Relaxed point defects in Hf3Si21N32 (P-6)

Each is one defect in a periodic cell, named by the atoms that it adds and removes. Nearby atoms may have rearranged, and its site needn't be the most stable one. Unless it was free, the lattice is the bulk crystal's, which may come from another functional.

Hf in place of one N atom (Hf10N95Si63, charge +5), loosely relaxed in r2SCAN:
168
Lattice="0 0 -8.8307 7.6932 -13.325 0 -7.6932 -13.325 0" pbc="T T T"
Si 0.056 -23.964 -8.823
N 2.353 -22.271 -8.825
N -0.296 -22.241 -8.822
Si -1.834 -21.59 -8.817
Si 1.068 -21.151 -8.823
N -1.704 -19.772 -8.819
N 2.493 -18.184 -8.823
N -5.002 -17.72 -8.82
Si 4.142 -17.539 -8.821
Si -3.409 -16.911 -8.821
N 3.982 -15.817 -8.822
N -0.965 -15.437 -8.823
N -3.707 -15.255 -8.823
Si 2.388 -15.14 -8.821
Si -5.394 -14.735 -8.823
Si 5.276 -14.638 -8.821
Si -2.28 -14.239 -8.824
N 2.684 -13.445 -8.818
N -5.421 -13.026 -8.824
N 6.224 -11.441 -8.823
N -1.698 -10.872 -8.826
N 2.528 -9.168 -8.806
N -0.958 -6.479 -8.808
Hf 3.699 -6.418 -8.811
N -0.91 -2.187 -8.822
N 1.097 -20.204 -7.359
N -0.007 -17.754 -7.359
N -2.8 -17.731 -7.385
N 1.518 -15.518 -7.355
N -6.16 -15.303 -7.361
N 5.279 -13.69 -7.352
N -2.259 -13.283 -7.35
Si 2.644 -12.524 -7.352
N 1.197 -11.616 -7.358
N 3.867 -11.289 -7.362
N 4.831 -8.483 -7.387
N 2.074 -6.493 -7.429
N 0.152 -4.338 -7.365
Si -0.098 -2.608 -7.351
N 0.852 -24.405 -7.343
Si -1.372 -18.787 -7.317
Si 1.588 -18.518 -7.35
Si -0.144 -15.996 -7.35
Si -5.444 -12.113 -7.342
Si 5.462 -11.962 -7.349
Si -2.446 -11.534 -7.343
N -4.095 -11.046 -7.348
Si 3.437 -9.635 -7.343
Si -4.554 -9.383 -7.342
N -3.072 -8.533 -7.325
Si -1.155 -5.478 -7.339
N -2.718 -4.735 -7.348
Si 1.799 -4.732 -7.307
Si 0.025 -23.926 -5.876
N 2.321 -22.268 -5.882
N -0.37 -22.209 -5.898
Si -1.925 -21.468 -5.86
Si 1.016 -21.153 -5.882
N -1.609 -19.735 -5.87
N 2.491 -18.185 -5.879
N -5.101 -17.6 -5.863
Si 4.144 -17.545 -5.872
Si -3.481 -17.027 -5.862
N 3.982 -15.82 -5.88
N -0.934 -15.42 -5.885
N -3.689 -15.314 -5.901
Si 2.385 -15.143 -5.88
Si -5.366 -14.773 -5.879
Si 5.278 -14.641 -5.88
Si -2.287 -14.274 -5.881
N 2.682 -13.447 -5.887
N -5.401 -13.048 -5.879
N 6.22 -11.455 -5.878
N -1.666 -10.873 -5.887
N 2.532 -9.27 -5.874
Hf -1.779 -8.45 -5.862
N -0.897 -6.466 -5.896
N -0.905 -2.18 -5.883
Hf 0.471 -10.608 -5.846
Hf 1.265 -7.559 -5.836
N 0.842 -24.398 -4.406
N 1.114 -20.216 -4.41
Si -1.43 -18.766 -4.404
Si 1.575 -18.526 -4.408
N -0.011 -17.763 -4.406
N -2.724 -17.594 -4.404
Si -0.151 -16.013 -4.408
N 1.517 -15.517 -4.408
N -6.169 -15.264 -4.406
N 5.28 -13.699 -4.406
N -2.279 -13.294 -4.412
Si 2.631 -12.547 -4.408
Si -5.447 -12.11 -4.408
Si 5.452 -11.968 -4.407
N 1.136 -11.705 -4.397
Si -2.449 -11.537 -4.416
N 3.849 -11.322 -4.41
N -4.096 -11.032 -4.415
Si 3.474 -9.651 -4.405
Si -4.548 -9.36 -4.415
N 0.03 -8.841 -4.448
N 4.888 -8.605 -4.405
N -3.063 -8.488 -4.409
N 1.862 -6.465 -4.368
Si -1.114 -5.477 -4.407
N -2.702 -4.749 -4.41
Si 1.806 -4.747 -4.399
N 0.152 -4.31 -4.407
Si -0.091 -2.597 -4.406
Si 0.022 -23.925 -2.937
N 2.315 -22.271 -2.948
N -0.374 -22.208 -2.915
Si -1.93 -21.47 -2.947
Si 1.012 -21.152 -2.939
N -1.611 -19.737 -2.937
N 2.493 -18.187 -2.937
N -5.099 -17.604 -2.937
Si 4.148 -17.551 -2.943
Si -3.48 -17.026 -2.945
N 3.984 -15.826 -2.935
N -0.934 -15.418 -2.931
N -3.69 -15.313 -2.916
Si 2.387 -15.149 -2.937
Si -5.366 -14.771 -2.934
Si 5.277 -14.643 -2.934
Si -2.288 -14.273 -2.939
N 2.691 -13.454 -2.933
N -5.399 -13.045 -2.935
N 6.213 -11.453 -2.933
N -1.688 -10.886 -2.943
Hf 0.413 -10.599 -2.941
N 2.548 -9.294 -2.93
Hf -1.744 -8.429 -2.949
Hf 1.236 -7.657 -2.938
N -0.916 -6.451 -2.925
N -0.905 -2.182 -2.929
N 0.851 -24.402 -1.473
N 1.099 -20.207 -1.46
Si -1.373 -18.786 -1.492
Si 1.589 -18.52 -1.466
N -0.006 -17.755 -1.456
Si -0.143 -15.996 -1.465
N 1.52 -15.515 -1.46
N -6.16 -15.304 -1.453
N 5.275 -13.692 -1.461
N -2.265 -13.284 -1.468
Si 2.636 -12.543 -1.463
Si -5.445 -12.11 -1.473
Si 5.454 -11.964 -1.462
N 1.148 -11.69 -1.472
Si -2.455 -11.538 -1.479
N -4.098 -11.038 -1.47
Si 3.436 -9.642 -1.45
Si -4.569 -9.378 -1.484
N -3.105 -8.485 -1.52
Si -1.156 -5.481 -1.471
N -2.717 -4.737 -1.46
Si 1.796 -4.742 -1.499
Si -0.098 -2.61 -1.461
N -2.795 -17.725 -1.425
N 3.851 -11.3 -1.443
N -0.022 -8.852 -1.412
N 4.828 -8.49 -1.414
N 2.048 -6.511 -1.367
N 0.151 -4.342 -1.445
Hf 0.424 -10.641 -0.024
Hf -1.895 -8.509 -0.034
Hf 0.946 -7.595 -0.006

Hf in place of one N atom (Hf10N95Si63, charge +7), relaxed in r2SCAN:
168
Lattice="0 0 -8.8307 7.6932 -13.325 0 -7.6932 -13.325 0" pbc="T T T"
Si 0.04 -23.974 -8.817
N 2.334 -22.27 -8.786
N -0.325 -22.247 -8.816
Si -1.858 -21.588 -8.817
Si 1.044 -21.157 -8.805
N 2.481 -18.193 -8.813
Si 4.132 -17.536 -8.817
N 3.962 -15.814 -8.823
N -0.99 -15.453 -8.819
N -3.716 -15.231 -8.824
Si 2.37 -15.138 -8.807
Si -5.412 -14.753 -8.825
Si 5.263 -14.645 -8.814
Si -2.283 -14.228 -8.81
N 2.655 -13.439 -8.79
N -5.453 -13.045 -8.818
N 6.205 -11.441 -8.82
N -1.688 -10.868 -8.81
N 2.475 -9.22 -8.794
N -0.946 -6.514 -8.791
N -0.921 -2.198 -8.811
N 2.372 -6.502 -7.58
Si -1.405 -18.776 -7.351
N -2.782 -17.676 -7.413
N -6.151 -15.362 -7.355
Si 1.841 -4.771 -7.397
N -2.721 -4.71 -7.358
N 0.185 -4.403 -7.374
Si -0.101 -2.659 -7.353
N 0.854 -24.418 -7.346
N 1.053 -20.207 -7.339
Si 1.579 -18.522 -7.341
N -0.026 -17.773 -7.348
Si -0.167 -16.007 -7.343
N 1.494 -15.53 -7.345
N 5.272 -13.697 -7.344
N -2.252 -13.279 -7.336
Si 2.615 -12.515 -7.328
Si -5.435 -12.121 -7.345
Si 5.455 -11.975 -7.345
Si -2.417 -11.524 -7.317
N 1.221 -11.518 -7.275
N 3.861 -11.306 -7.345
N -4.081 -11.06 -7.335
Si 3.413 -9.67 -7.348
Si -4.53 -9.394 -7.324
N -3.039 -8.557 -7.282
N 4.84 -8.523 -7.35
Si -1.18 -5.504 -7.321
Si 0.047 -23.972 -5.872
N 2.344 -22.268 -5.871
N -0.309 -22.241 -5.881
Si -1.831 -21.565 -5.882
Si 1.059 -21.156 -5.871
N -1.807 -19.761 -5.887
N 2.482 -18.196 -5.873
N -5.004 -17.788 -5.91
Si 4.137 -17.543 -5.873
Si -3.451 -16.992 -5.89
N 3.96 -15.818 -5.879
N -0.966 -15.442 -5.877
N -3.709 -15.307 -5.896
Si 2.363 -15.148 -5.872
Si -5.386 -14.771 -5.882
Si 5.272 -14.659 -5.883
Si -2.293 -14.265 -5.873
N 2.634 -13.444 -5.873
N -5.419 -13.055 -5.878
N 6.214 -11.445 -5.874
N -1.61 -10.845 -5.88
N 2.604 -9.123 -5.868
N -1.07 -6.437 -5.881
N -0.915 -2.217 -5.891
Hf 0.56 -10.424 -5.773
Hf -1.796 -8.378 -5.777
Hf 3.321 -6.97 -5.786
N 1.971 -6.493 -4.472
N 0.844 -24.41 -4.393
N 1.076 -20.219 -4.403
Si -1.434 -18.763 -4.404
Si 1.573 -18.529 -4.402
N -0.025 -17.777 -4.417
N -2.75 -17.622 -4.419
Si -0.168 -16.015 -4.403
N 1.497 -15.527 -4.398
N -6.167 -15.313 -4.418
N 5.27 -13.708 -4.413
N -2.288 -13.288 -4.407
Si 2.614 -12.542 -4.407
Si -5.444 -12.122 -4.402
Si 5.451 -11.985 -4.409
N 1.145 -11.629 -4.411
Si -2.443 -11.525 -4.419
N 3.847 -11.326 -4.414
N -4.099 -11.035 -4.416
Si 3.44 -9.682 -4.392
Si -4.565 -9.373 -4.394
N 4.818 -8.504 -4.45
N -3.111 -8.443 -4.371
Si -1.159 -5.483 -4.426
Si 1.78 -4.781 -4.433
N -2.724 -4.717 -4.393
N 0.144 -4.34 -4.423
Si -0.106 -2.621 -4.411
N -0.154 -8.961 -4.264
Hf 1.136 -7.693 -3.167
N -5.116 -17.621 -2.977
Si -3.502 -17.028 -2.962
Si 0.006 -23.939 -2.934
N 2.293 -22.278 -2.925
N -0.411 -22.216 -2.928
Si -1.946 -21.455 -2.936
Si 0.989 -21.158 -2.929
N -1.637 -19.731 -2.942
N 2.48 -18.193 -2.93
Si 4.133 -17.543 -2.931
N 3.961 -15.818 -2.923
N -0.957 -15.43 -2.927
N -3.699 -15.323 -2.916
Si 2.366 -15.145 -2.93
Si -5.381 -14.788 -2.939
Si 5.262 -14.646 -2.935
Si -2.3 -14.268 -2.932
N 2.66 -13.44 -2.933
N -5.415 -13.063 -2.934
N 6.192 -11.451 -2.933
N -1.753 -10.908 -2.907
Hf 0.305 -10.651 -2.905
N 2.528 -9.273 -2.937
Hf -1.809 -8.409 -2.91
N -0.933 -6.46 -2.933
N -0.919 -2.181 -2.94
Si 1.73 -4.697 -1.556
N 0.834 -24.403 -1.469
Si -1.328 -18.781 -1.506
Si 1.592 -18.526 -1.457
N 0.005 -17.74 -1.458
Si -0.153 -15.981 -1.461
N 1.502 -15.499 -1.451
N -6.179 -15.322 -1.461
N 5.257 -13.694 -1.458
N -2.277 -13.287 -1.455
Si -5.473 -12.131 -1.467
Si 5.435 -11.966 -1.458
Si 3.381 -9.646 -1.451
N 1.93 -6.509 -1.474
Si -1.178 -5.5 -1.464
N -2.736 -4.75 -1.453
N 0.098 -4.331 -1.456
Si -0.131 -2.6 -1.463
N 1.054 -20.209 -1.448
N -2.813 -17.767 -1.435
Si 2.63 -12.555 -1.443
N 1.107 -11.751 -1.444
Si -2.49 -11.55 -1.446
N 3.83 -11.296 -1.444
N -4.133 -11.051 -1.444
Si -4.613 -9.399 -1.447
N -3.154 -8.481 -1.442
N 4.775 -8.454 -1.415
N -0.021 -8.883 -1.329
Hf -3.95 -19.617 -0.348
N -5.013 -17.676 -0.086
N -1.714 -19.772 -0.014
Si -3.408 -16.873 -0.014
Hf 0.456 -10.672 -0.025
Hf -1.905 -8.535 -0.025
Hf 1.012 -7.545 -0.02

Hf in place of one N atom (Hf10N95Si63, charge -1), loosely relaxed in r2SCAN:
168
Lattice="0 0 -8.8307 7.6932 -13.325 0 -7.6932 -13.325 0" pbc="T T T"
Si 0.057 -23.949 -8.828
N 2.37 -22.282 -8.829
N -0.294 -22.228 -8.823
Si 1.088 -21.167 -8.829
N -1.651 -19.75 -8.823
N 2.482 -18.176 -8.829
N -5.067 -17.624 -8.775
Si 4.147 -17.543 -8.821
Si -3.477 -16.982 -8.806
N 3.972 -15.816 -8.828
N -3.705 -15.274 -8.822
Si -5.376 -14.735 -8.826
Si 5.264 -14.633 -8.828
N -5.387 -13.012 -8.829
N 6.241 -11.464 -8.829
N -1.056 -6.395 -8.803
Hf 0.799 -7.8 -8.625
Hf 3.221 -7.053 -8.479
N 0.851 -24.413 -7.352
N 1.137 -20.215 -7.361
Si 1.576 -18.521 -7.355
N -0.017 -17.767 -7.358
Si -0.158 -16.009 -7.361
N 1.516 -15.533 -7.365
N -6.189 -15.223 -7.355
N 5.28 -13.689 -7.356
N -2.271 -13.296 -7.366
Si 2.617 -12.516 -7.373
Si -5.419 -12.092 -7.351
Si 5.437 -11.951 -7.356
N 1.174 -11.661 -7.377
Si -2.423 -11.53 -7.366
N 3.859 -11.305 -7.369
N -4.081 -11.038 -7.356
Si 3.352 -9.625 -7.351
Si -4.476 -9.35 -7.352
N 4.865 -8.542 -7.384
Si -0.123 -2.546 -7.35
Si -1.446 -18.764 -7.338
N 4.954 -18.027 -7.342
N -2.734 -17.582 -7.33
N -3.02 -8.532 -7.329
N 1.788 -6.283 -7.255
Si -1.142 -5.453 -7.343
Si 1.745 -4.632 -7.277
N 0.09 -4.228 -7.346
Si 0.037 -23.928 -5.886
N 2.342 -22.28 -5.893
N -0.351 -22.209 -5.905
Si -1.926 -21.485 -5.876
Si 1.048 -21.169 -5.891
N -1.634 -19.733 -5.873
N 2.48 -18.174 -5.879
Si 4.148 -17.544 -5.869
Si -3.498 -16.988 -5.851
N 3.974 -15.817 -5.875
N -0.922 -15.398 -5.891
N -3.694 -15.271 -5.888
Si 2.383 -15.137 -5.894
Si -5.37 -14.753 -5.872
Si 5.264 -14.63 -5.878
Si -2.287 -14.255 -5.893
N 2.707 -13.461 -5.908
N -5.39 -13.024 -5.883
N 6.234 -11.468 -5.884
N -1.663 -10.927 -5.908
Hf 0.454 -10.562 -5.883
Hf -1.666 -8.364 -5.873
Hf 1.347 -7.669 -5.865
N -0.982 -6.371 -5.864
N -0.91 -2.13 -5.867
N -5.126 -17.499 -5.813
N 2.584 -9.4 -5.803
N 1.138 -11.728 -4.453
N 0.003 -8.868 -4.494
N 0.85 -24.405 -4.418
N 1.133 -20.219 -4.42
Si -1.469 -18.76 -4.401
Si 1.564 -18.524 -4.413
N -0.025 -17.768 -4.413
N -2.731 -17.558 -4.388
Si -0.161 -16.013 -4.418
N 1.514 -15.536 -4.424
N -6.197 -15.195 -4.399
N 5.295 -13.708 -4.401
N -2.278 -13.294 -4.423
Si 2.602 -12.543 -4.427
Si -5.418 -12.086 -4.415
Si 5.466 -11.982 -4.404
Si -2.42 -11.523 -4.436
N 3.879 -11.368 -4.386
N -4.078 -11.025 -4.427
Si 3.491 -9.694 -4.38
Si -4.477 -9.333 -4.427
N 4.929 -8.645 -4.41
N -3.032 -8.49 -4.438
Si -1.103 -5.461 -4.387
Si 1.827 -4.808 -4.359
N -2.711 -4.714 -4.396
N 0.168 -4.289 -4.389
Si -0.085 -2.598 -4.403
N 1.877 -6.48 -4.319
N 2.334 -22.293 -2.963
Si 2.382 -15.151 -2.951
Si -2.297 -14.263 -2.953
N 2.707 -13.481 -2.963
N -1.682 -10.921 -2.965
Hf 0.441 -10.531 -2.984
Hf -1.674 -8.444 -2.957
Si 0.051 -23.92 -2.944
N -0.336 -22.206 -2.94
Si -1.91 -21.486 -2.95
Si 1.054 -21.168 -2.95
N -1.627 -19.733 -2.935
N 2.479 -18.177 -2.942
N -5.107 -17.588 -2.879
Si 4.148 -17.548 -2.935
Si -3.505 -17.003 -2.914
N 3.974 -15.826 -2.939
N -0.924 -15.399 -2.946
N -3.706 -15.284 -2.938
Si -5.375 -14.744 -2.932
Si 5.276 -14.654 -2.936
N -5.38 -13.014 -2.938
N 6.258 -11.475 -2.939
N 2.584 -9.31 -2.937
N -0.929 -6.42 -2.911
N -0.909 -2.185 -2.926
Hf 1.212 -7.645 -2.811
N 1.15 -11.739 -1.567
N -3.088 -8.419 -1.553
N 0.858 -24.405 -1.471
N 1.145 -20.222 -1.472
Si -1.456 -18.764 -1.47
Si 1.572 -18.526 -1.47
N 4.973 -18.03 -1.467
N -0.018 -17.772 -1.467
Si -0.162 -16.014 -1.475
N 1.514 -15.536 -1.476
N -6.189 -15.218 -1.458
N 5.291 -13.707 -1.472
N -2.284 -13.298 -1.482
Si 2.612 -12.549 -1.5
Si -5.411 -12.08 -1.472
Si 5.471 -11.983 -1.474
Si -2.428 -11.533 -1.494
N 3.884 -11.366 -1.494
N -4.078 -11.014 -1.481
Si 3.496 -9.698 -1.501
Si -4.488 -9.324 -1.492
N -0.08 -8.961 -1.464
N 4.935 -8.615 -1.462
Si -0.082 -2.621 -1.459
N -2.718 -17.558 -1.444
Si -1.133 -5.473 -1.437
Si 1.829 -4.84 -1.42
N 0.174 -4.324 -1.432
N 1.96 -6.535 -1.297
Hf 0.431 -10.655 -0.078
N 2.632 -9.3 -0.084
Si -1.844 -21.538 -0.007
N -0.928 -15.401 -0.002
Si 2.381 -15.136 -0.005
Si -2.293 -14.255 -0.005
N 2.697 -13.458 -0.011
N -1.694 -10.942 -0.015
Hf -1.783 -8.479 -0.042
N -0.913 -2.14 -0.004

Hf in place of one N atom (Hf10N95Si63, charge -3), loosely relaxed in r2SCAN:
168
Lattice="0 0 -8.8307 7.6932 -13.325 0 -7.6932 -13.325 0" pbc="T T T"
N 2.349 -22.288 -8.81
Si 1.081 -21.157 -8.825
N 2.507 -18.155 -8.829
N -5.092 -17.51 -8.819
Si 4.183 -17.538 -8.824
Si -3.483 -16.969 -8.826
N -3.674 -15.237 -8.818
Hf 0.352 -10.613 -8.822
Hf 1.199 -7.774 -8.786
N -0.96 -6.408 -8.812
N 1.295 -11.817 -7.498
N 0.878 -24.392 -7.365
N -2.715 -21.935 -7.383
N 1.173 -20.202 -7.354
Si -1.451 -18.753 -7.366
Si 1.597 -18.516 -7.36
N 0.005 -17.757 -7.367
N -2.697 -17.528 -7.357
Si -0.143 -16.017 -7.384
N 1.527 -15.493 -7.393
N -6.189 -15.174 -7.367
N 5.305 -13.677 -7.368
Si 2.769 -12.531 -7.447
Si -5.367 -12.049 -7.365
Si 5.515 -11.937 -7.371
Si -2.292 -11.381 -7.379
N 3.948 -11.296 -7.378
N -4.026 -11.007 -7.351
Si 3.497 -9.607 -7.389
N 1.843 -6.432 -7.387
Si -1.078 -5.465 -7.353
Si 1.834 -4.783 -7.361
N -2.69 -4.701 -7.354
N 0.173 -4.267 -7.362
Si -0.073 -2.587 -7.368
N -2.162 -13.269 -7.346
Si -4.45 -9.323 -7.344
N -3.028 -8.464 -7.331
Hf -0.103 -12.533 -6.229
Hf 0.52 -10.095 -6.142
Si 0.071 -23.896 -5.896
N 2.356 -22.283 -5.874
N -0.31 -22.184 -5.896
Si -1.895 -21.476 -5.907
Si 1.083 -21.157 -5.883
N -1.604 -19.712 -5.893
N 2.508 -18.15 -5.887
N -5.105 -17.544 -5.878
Si 4.186 -17.536 -5.885
Si -3.499 -17.005 -5.887
N 4.006 -15.806 -5.899
N -0.911 -15.392 -5.902
N -3.716 -15.278 -5.898
Si 2.418 -15.137 -5.916
Si -5.383 -14.725 -5.894
Si 5.304 -14.621 -5.895
Si -2.333 -14.283 -5.898
N 2.707 -13.456 -5.938
N -5.364 -12.999 -5.894
N 6.276 -11.454 -5.891
N 2.697 -9.225 -5.903
Hf 1.259 -7.551 -5.859
N -0.947 -6.352 -5.864
N -0.888 -2.146 -5.891
N -1.709 -10.929 -5.791
Hf -1.739 -8.333 -5.8
N 1.052 -11.752 -4.6
Si 2.573 -12.481 -4.477
N 3.86 -11.317 -4.452
N -0.046 -8.765 -4.453
N 0.848 -24.395 -4.421
N -2.714 -21.941 -4.425
N 1.171 -20.198 -4.413
Si -1.451 -18.749 -4.421
Si 1.596 -18.51 -4.414
N 0.003 -17.756 -4.422
N -2.706 -17.532 -4.414
Si -0.14 -16.014 -4.426
N 1.534 -15.518 -4.449
N -6.184 -15.179 -4.419
N 5.313 -13.679 -4.429
N -2.229 -13.293 -4.438
Si -5.434 -12.077 -4.416
Si 5.454 -11.94 -4.43
Si -2.47 -11.49 -4.387
N -4.114 -11.018 -4.391
Si 3.513 -9.61 -4.445
Si -4.486 -9.319 -4.386
Si -1.08 -5.441 -4.389
Si 1.853 -4.786 -4.389
N -2.69 -4.684 -4.405
N 0.19 -4.269 -4.404
Si -0.066 -2.591 -4.418
N -3.073 -8.464 -4.335
N 1.923 -6.438 -4.327
Hf 0.442 -10.543 -3.09
Si 0.052 -23.892 -2.954
N -0.317 -22.179 -2.954
Si -1.893 -21.467 -2.958
N 3.996 -15.792 -2.951
N -0.893 -15.382 -2.959
N -3.679 -15.254 -2.952
Si 2.408 -15.101 -2.978
Si 5.304 -14.618 -2.956
N 2.706 -13.428 -3.012
N 6.25 -11.441 -2.964
N -1.682 -10.917 -2.956
N 2.605 -9.303 -2.985
N 2.322 -22.285 -2.927
Si 1.069 -21.148 -2.938
N -1.6 -19.706 -2.949
N 2.508 -18.151 -2.942
N -5.099 -17.516 -2.917
Si 4.18 -17.523 -2.934
Si -3.487 -16.98 -2.937
Si -5.359 -14.738 -2.945
Si -2.266 -14.248 -2.947
N -5.391 -13.013 -2.95
Hf -1.636 -8.405 -2.884
Hf 1.205 -7.653 -2.877
N -0.939 -6.371 -2.922
N -0.89 -2.156 -2.948
N 1.147 -11.678 -1.591
N 0.845 -24.397 -1.486
N 1.169 -20.197 -1.465
Si -1.447 -18.742 -1.476
Si 1.595 -18.509 -1.471
N 0.007 -17.747 -1.477
N -2.697 -17.52 -1.468
Si -0.131 -15.999 -1.49
N 1.541 -15.51 -1.505
N -6.181 -15.176 -1.471
N 5.334 -13.682 -1.491
N -2.261 -13.274 -1.487
Si 2.598 -12.48 -1.536
Si -5.427 -12.069 -1.485
Si 5.476 -11.946 -1.488
Si -2.461 -11.493 -1.515
N 3.895 -11.323 -1.509
N -4.112 -11.005 -1.511
Si 3.508 -9.634 -1.514
Si -4.479 -9.305 -1.464
N -0.015 -8.871 -1.463
N 4.97 -8.618 -1.502
N -3.078 -8.424 -1.454
N -2.686 -4.689 -1.464
N 0.189 -4.28 -1.454
Si -0.064 -2.597 -1.472
N 1.883 -6.469 -1.41
Si -1.078 -5.462 -1.447
Si 1.855 -4.815 -1.446
N 2.806 -13.463 -0.093
N -1.783 -10.833 -0.11
N 2.682 -9.291 -0.053
Si 0.075 -23.895 -0.009
N -0.311 -22.184 -0.014
Si -1.898 -21.475 -0.022
N -1.601 -19.711 -0.011
N 4.003 -15.813 -0.001
N -0.892 -15.374 -0.019
Si 2.421 -15.119 -0.044
Si -5.358 -14.72 -0.003
Si 5.291 -14.618 -0.017
Si -2.262 -14.228 -0.014
N -5.363 -12.991 -0.005
N 6.284 -11.46 -0.018
Hf -1.692 -8.438 -0.004
N -0.895 -2.144 -0.006

Hf in place of one N atom (Hf10N95Si63, charge +2, atomic moments summing to 0.7 μB), loosely relaxed in r2SCAN:
168
Lattice="0 0 -8.8307 7.6932 -13.325 0 -7.6932 -13.325 0" pbc="T T T"
N 2.39 -22.252 -8.828
N 2.504 -18.158 -8.824
N -5.035 -17.596 -8.813
N -0.906 -15.368 -8.783
N -3.687 -15.247 -8.822
N 2.634 -13.459 -8.807
N -5.35 -12.997 -8.83
N 2.594 -9.319 -8.824
N -0.908 -6.418 -8.829
N -0.886 -2.157 -8.828
N 0.883 -24.385 -7.359
N 1.14 -20.215 -7.359
Si -1.396 -18.93 -7.359
Si 1.617 -18.536 -7.359
N -0.014 -17.845 -7.359
N -2.503 -17.384 -7.358
Si -0.928 -16.426 -7.359
N -6.168 -15.201 -7.359
Hf 0.599 -14.024 -7.359
N 5.256 -13.697 -7.359
N -2.132 -13.273 -7.359
Si 2.744 -12.484 -7.359
Si -5.403 -12.07 -7.359
Si 5.519 -11.972 -7.359
N 1.136 -11.818 -7.359
Si -2.395 -11.477 -7.359
N 3.935 -11.294 -7.359
N -4.048 -11.021 -7.359
Si 3.516 -9.621 -7.359
Si -4.467 -9.332 -7.358
N 0.019 -8.885 -7.358
N 4.957 -8.636 -7.359
N -2.997 -8.504 -7.359
N 1.857 -6.461 -7.358
Si -1.074 -5.461 -7.359
Si 1.846 -4.779 -7.358
N -2.677 -4.727 -7.359
N 0.196 -4.284 -7.358
Si -0.068 -2.591 -7.359
Si 0.071 -23.921 -5.883
N 2.39 -22.252 -5.889
N -0.309 -22.211 -5.886
Si -1.898 -21.535 -5.874
Si 1.071 -21.165 -5.883
N -1.648 -19.765 -5.873
N 2.504 -18.158 -5.894
N -5.035 -17.596 -5.903
Si 4.189 -17.549 -5.886
N 3.997 -15.83 -5.876
N -0.906 -15.368 -5.934
N -3.687 -15.247 -5.896
Si 2.36 -15.216 -5.876
Si -5.375 -14.716 -5.887
Si 5.288 -14.652 -5.885
Si -2.315 -14.211 -5.857
N 2.634 -13.46 -5.912
N -5.35 -12.997 -5.887
N 6.283 -11.487 -5.883
N -1.643 -10.905 -5.884
Hf 0.464 -10.574 -5.885
N 2.594 -9.319 -5.893
Hf -1.69 -8.402 -5.883
Hf 1.263 -7.632 -5.885
N -0.908 -6.418 -5.888
N -0.886 -2.157 -5.889
Si -3.476 -16.957 -5.84
N 0.883 -24.385 -4.412
N 1.153 -20.211 -4.419
Si -1.444 -18.778 -4.407
Si 1.597 -18.524 -4.414
N -0.004 -17.773 -4.433
N -2.673 -17.523 -4.417
Si -0.11 -16.027 -4.398
N 1.541 -15.551 -4.359
N -6.16 -15.205 -4.417
N 5.282 -13.708 -4.419
N -2.244 -13.268 -4.408
Si 2.631 -12.535 -4.407
Si -5.398 -12.069 -4.411
Si 5.485 -11.98 -4.414
N 1.178 -11.687 -4.413
Si -2.406 -11.499 -4.409
N 3.89 -11.347 -4.424
N -4.053 -11.009 -4.417
Si 3.501 -9.667 -4.414
Si -4.468 -9.325 -4.413
N 0.015 -8.878 -4.419
N 4.946 -8.659 -4.411
N -3.001 -8.488 -4.416
N 1.868 -6.462 -4.416
Si -1.07 -5.459 -4.416
Si 1.862 -4.778 -4.412
N -2.677 -4.731 -4.416
N 0.204 -4.285 -4.423
Si -0.062 -2.59 -4.415
Si 0.061 -23.918 -2.943
N -0.313 -22.203 -2.944
N 2.388 -22.246 -2.943
Si -1.899 -21.508 -2.943
Si 1.069 -21.156 -2.943
N -1.626 -19.738 -2.943
N 2.513 -18.184 -2.943
N -5.054 -17.576 -2.943
Si 4.183 -17.556 -2.943
Si -3.455 -16.976 -2.943
N 4.011 -15.831 -2.943
N -0.904 -15.394 -2.943
N -3.675 -15.261 -2.944
Si 2.426 -15.147 -2.943
Si -5.35 -14.727 -2.943
Si 5.296 -14.649 -2.943
Si -2.266 -14.254 -2.943
N 2.717 -13.462 -2.944
N -5.353 -13.002 -2.943
N 6.268 -11.482 -2.943
N -1.654 -10.9 -2.943
Hf 0.461 -10.577 -2.944
N 2.595 -9.315 -2.943
Hf -1.691 -8.403 -2.944
Hf 1.27 -7.633 -2.944
N -0.905 -6.416 -2.943
N -0.878 -2.157 -2.943
N 0.883 -24.385 -1.475
N 1.153 -20.211 -1.468
Si -1.444 -18.778 -1.479
Si 1.597 -18.524 -1.472
N -0.004 -17.772 -1.453
N -2.673 -17.523 -1.469
Si -0.11 -16.027 -1.488
N 1.541 -15.551 -1.528
N -6.16 -15.205 -1.47
N 5.282 -13.708 -1.467
N -2.244 -13.268 -1.479
Si 2.63 -12.535 -1.48
Si -5.398 -12.069 -1.476
Si 5.484 -11.98 -1.473
N 1.178 -11.687 -1.474
Si -2.406 -11.499 -1.477
N 3.89 -11.347 -1.462
N -4.053 -11.009 -1.47
Si 3.501 -9.667 -1.473
Si -4.468 -9.325 -1.473
N 0.015 -8.878 -1.468
N 4.946 -8.66 -1.475
N -3.001 -8.488 -1.471
N 1.868 -6.462 -1.471
Si -1.071 -5.459 -1.471
Si 1.862 -4.778 -1.474
N -2.677 -4.731 -1.47
N 0.204 -4.285 -1.464
Si -0.062 -2.59 -1.471
Si 0.071 -23.921 -0.004
N -0.309 -22.211 -0.002
Si -1.898 -21.535 -0.013
Si 1.071 -21.165 -0.004
N -1.648 -19.765 -0.014
Si 4.189 -17.549 0
Si -3.476 -16.957 -0.047
N 3.997 -15.83 -0.01
Si 2.359 -15.216 -0.011
Si -5.375 -14.716 0
Si 5.288 -14.652 -0.002
Si -2.315 -14.211 -0.029
N 6.283 -11.487 -0.004
N -1.643 -10.905 -0.003
Hf 0.464 -10.574 -0.001
Hf -1.69 -8.402 -0.003
Hf 1.263 -7.632 -0.001
